Relaxed structures from a DFT study of these cases:
- solid Ga(C2H7N)H3 (C2H7N has SMILES CNC); molecular crystal, 4 formula units per primitive cell
- gaseous Ga(C2H7N)H3 (C2H7N has SMILES CNC); 4 formula units per primitive cell

They can include metastable forms, forms that only their symmetry keeps from distorting, and reference structures, such as a clean host or a free molecule. Many lattices were held, and may come from another functional.

The crystal (Ga(C2H7N)H3), relaxed in rev-vdW-DF2 with the lattice free:
{"group": "C2/c", "cell": {"a": 16.725, "b": 6.316, "c": 10.229, "beta": 101.58}, "sites": [["C", "8f", 0.088, 0.269, 0.1673], ["C", "8f", 0.0963, 0.2981, 0.9316], ["Ga", "8f", 0.1868, 0.0693, 0.5707], ["H", "8f", 0.0344, 0.1644, 0.1418], ["H", "8f", 0.0425, 0.1949, 0.9029], ["H", "8f", 0.0668, 0.4346, 0.1674], ["H", "8f", 0.0763, 0.4647, 0.9291], ["H", "8f", 0.1042, 0.1977, 0.5305], ["H", "8f", 0.1232, 0.2283, 0.2668], ["H", "8f", 0.1371, 0.2759, 0.8607], ["H", "8f", 0.1899, 0.338, 0.0927], ["H", "8f", 0.2352, 0.0901, 0.7184], ["H", "8f", 0.238, 0.0437, 0.4571], ["N", "8f", 0.1397, 0.2394, 0.0674]]}

A free molecule (2 C, 1 Ga, 10 H and 1 N atoms), relaxed in rev-vdW-DF2:
14
pbc="F F F"
H 1.138 -0.671 -1.334
H -0.191 -1.84 -1.119
H 1.261 -1.926 -0.058
H 1.574 -0.176 1.672
H 0.339 1.126 1.814
H 1.455 1.108 0.425
H -0.688 -0.839 0.973
H -0.398 1.692 -1.64
H -2.366 -0.133 -1.373
H -2.027 1.771 0.509
C 0.571 -1.251 -0.593
C 0.879 0.476 1.115
N -0.093 -0.309 0.329
Ga -1.455 0.972 -0.721
